Relaxed surfaces of AlB2Cr2 (Cmmm)

Miller indices refer to the conventional cell with roughly a = 2.9 Å, b = 11.0 Å, c = 2.9 Å. A slab's termination, or an adsorbate's site, needn't be the most stable one. Unless it was free, the lattice is the bulk crystal's, which may come from another functional.

A (010) slab (4 Al, 8 B and 8 Cr atoms), relaxed in r2SCAN with the first 6 atoms held:
20
Lattice="4.1322 0 0 -0.0156 4.1322 0 0 0 23.6535" pbc="T T F"
Al 0 0 11.014
Al 2.058 2.066 11.014
Cr 4.12 2.061 12.64
Cr 2.046 4.128 12.64
B 0 0 13.275
B 2.058 2.066 13.275
Cr 3.097 1.035 7.145
Cr 1.024 3.101 7.145
B 1.037 1.04 7.765
B 3.095 3.107 7.765
B 0.006 0.006 8.77
B 2.064 2.072 8.77
Cr 2.073 0.007 9.36
Cr -0.001 2.073 9.36
B 1.03 1.034 14.232
B 3.089 3.1 14.232
Cr 3.098 1.036 14.921
Cr 1.024 3.102 14.921
Al 1.031 1.035 16.493
Al 3.089 3.101 16.493

A (010) slab (8 Al, 16 B and 16 Cr atoms), relaxed in r2SCAN:
40
Lattice="5.8328 0 0 0 5.8549 0 0 0 25.2795" pbc="T T F"
Al 0.013 0 7.18
Al 2.929 0 7.18
Cr 1.47 1.476 8.766
Cr 4.387 1.476 8.766
Cr 1.47 4.379 8.766
Cr 4.387 4.379 8.766
B 0.012 0 9.424
B 2.929 0 9.424
B 0.012 2.927 9.398
B 2.928 2.927 9.398
B 1.47 0 10.404
B 4.387 0 10.404
B 1.47 2.927 10.398
B 4.387 2.927 10.398
Cr 0.013 1.465 11
Cr 2.929 1.465 11
Cr 0.013 4.39 11
Cr 2.929 4.39 11
Al 1.467 0 12.641
Al 4.383 0 12.641
Al 1.467 2.927 12.639
Al 4.384 2.927 12.639
Cr 0.005 1.462 14.279
Cr 2.922 1.462 14.279
Cr 0.005 4.393 14.279
Cr 2.922 4.393 14.279
B 1.464 0 14.882
B 4.38 0 14.882
B 1.464 2.927 14.875
B 4.38 2.927 14.875
B 0.006 0 15.881
B 2.922 0 15.881
B 0.005 2.927 15.856
B 2.922 2.927 15.856
Cr 1.464 1.451 16.513
Cr 4.38 1.451 16.513
Cr 1.464 4.404 16.513
Cr 4.38 4.404 16.513
Al 0.005 2.927 18.099
Al 2.921 2.927 18.099

A (041) slab (12 Al, 24 B and 24 Cr atoms), relaxed in r2SCAN:
60
Lattice="5.8328 0 0 1.467 8.0329 0 0 0 25.0144" pbc="T T F"
B 1.454 2.078 7.166
B 4.371 2.078 7.166
Cr 1.463 4.309 7.343
Cr 4.379 4.309 7.343
Al 2.922 6.476 7.315
Al 5.838 6.476 7.315
B 2.911 2.736 7.567
B 5.827 2.736 7.567
Cr 2.915 0.594 7.665
Cr 5.831 0.594 7.665
B 2.932 7.959 9.134
B 5.848 7.959 9.134
Cr 1.464 2.099 9.339
Cr 4.38 2.099 9.339
Al 2.919 4.245 9.521
Al 5.835 4.245 9.521
Cr 1.472 6.442 9.667
Cr 4.388 6.442 9.667
B 2.922 0.606 9.858
B 5.838 0.606 9.858
B 2.923 5.815 11.164
B 5.839 5.815 11.164
Cr 2.922 7.975 11.307
Cr 5.839 7.975 11.307
Al 2.909 2.119 11.535
Al 5.825 2.119 11.535
Cr 1.461 4.317 11.676
Cr 4.377 4.317 11.676
B 1.464 6.478 11.874
B 4.38 6.478 11.874
B 2.92 3.688 13.14
B 5.836 3.688 13.14
Cr 2.923 5.849 13.338
Cr 5.839 5.849 13.338
Al 0.007 0.015 13.479
Al 2.924 0.015 13.479
Cr 1.461 2.191 13.707
Cr 4.378 2.191 13.707
B 1.46 4.352 13.85
B 4.377 4.352 13.85
B 2.911 1.528 15.156
B 5.828 1.528 15.156
Cr 2.912 3.725 15.348
Cr 5.828 3.725 15.348
Al 1.465 5.922 15.494
Al 4.381 5.922 15.494
Cr 1.453 0.034 15.676
Cr 4.369 0.034 15.676
B 1.452 2.207 15.88
B 4.368 2.207 15.88
Cr 2.918 1.54 17.349
Cr 5.835 1.54 17.349
B 1.472 7.431 17.447
B 4.389 7.431 17.447
Al 1.462 3.69 17.699
Al 4.378 3.69 17.699
Cr 2.92 5.857 17.672
Cr 5.837 5.857 17.672
B 1.462 0.055 17.848
B 4.379 0.055 17.848

A (061) slab (14 Al, 28 B and 28 Cr atoms), relaxed in r2SCAN with the first 26 atoms held:
70
Lattice="5.8328 0 0 -1.4494 10.3623 0 0 0 24.7938" pbc="T T F"
B 1.467 9.081 10.61
B 4.384 9.081 10.61
Cr 0.002 7.504 10.849
Cr 2.919 7.504 10.849
Cr 0.015 0.815 11.2
Cr 2.932 0.815 11.2
B 0.017 9.6 11.439
B 2.934 9.6 11.439
Al 1.467 2.919 11.801
Al 4.383 2.919 11.801
B 1.467 6.6 12.164
B 4.384 6.6 12.164
Cr 0.002 5.022 12.402
Cr 2.919 5.022 12.402
Cr 1.482 8.697 12.754
Cr 4.399 8.697 12.754
B 0.017 7.119 12.993
B 2.934 7.119 12.993
Al 1.467 0.438 13.355
Al 4.383 0.438 13.355
B 1.467 4.119 13.717
B 4.384 4.119 13.717
Cr 0.002 2.541 13.956
Cr 2.919 2.541 13.956
Cr 1.482 6.216 14.308
Cr 4.399 6.216 14.308
Al 0.013 0.059 7.166
Al 2.93 0.059 7.166
B 0.014 3.653 7.492
B 2.93 3.653 7.492
Cr 1.472 2.108 7.737
Cr 4.388 2.108 7.737
B 1.471 4.25 7.943
B 4.388 4.25 7.943
Cr 0.015 5.793 8.115
Cr 2.932 5.793 8.115
Al 1.475 7.91 8.582
Al 4.391 7.91 8.582
B 0.015 1.212 9.07
B 2.932 1.212 9.07
Cr 0.019 9.985 9.299
Cr 2.935 9.985 9.299
Cr 0.021 3.298 9.655
Cr 2.937 3.298 9.655
B 1.474 1.729 9.891
B 4.391 1.729 9.891
Al 1.47 5.377 10.244
Al 4.386 5.377 10.244
B 0.012 4.63 14.555
B 2.928 4.63 14.555
Al 0.021 8.346 14.897
Al 2.937 8.346 14.897
B 1.459 1.601 15.266
B 4.376 1.601 15.266
Cr 0.012 0.04 15.508
Cr 2.929 0.04 15.508
Cr 1.461 3.697 15.87
Cr 4.377 3.697 15.87
B 0.003 2.127 16.097
B 2.919 2.127 16.097
Al 0.007 5.719 16.639
Al 2.923 5.719 16.639
Cr 1.473 7.851 17.008
Cr 4.389 7.851 17.008
B 0.03 9.429 17.143
B 2.947 9.429 17.143
Cr 1.471 1.177 17.425
Cr 4.387 1.177 17.425
B 1.479 9.967 17.664
B 4.395 9.967 17.664

A (111) slab (6 Al, 12 B and 12 Cr atoms, net moment 1.1 μB), relaxed in r2SCAN:
30
Lattice="4.1322 0 0 1.0354 5.5971 0 0 0 25.2703" pbc="T T F"
B 4.155 2.936 7.108
Cr 2.108 2.293 7.269
Al 4.152 0.737 7.423
B 1.04 4.105 7.791
Cr 3.125 4.769 7.845
B 2.028 3.398 9.151
Cr 4.123 2.746 9.289
Al 2.059 1.153 9.62
Cr 1.019 5.149 9.884
B 3.077 4.521 10.008
B 4.099 3.764 11.213
Cr 2.037 3.132 11.314
Al 4.108 1.528 11.632
Cr 3.07 5.536 11.922
B 0.998 4.916 12.044
B 2.033 4.134 13.226
Cr 4.093 3.514 13.348
Al 2.02 1.925 13.639
Cr 4.092 0.321 13.957
B 3.064 5.286 14.058
B 4.086 4.528 15.263
Cr 2.012 3.901 15.386
Al 4.069 2.3 15.65
Cr 2.005 0.707 15.982
B 4.1 0.055 16.119
Cr 4.039 4.281 17.425
B 1.992 4.945 17.48
Al 1.976 2.716 17.848
Cr 4.021 1.16 18.001
B 1.973 0.517 18.163
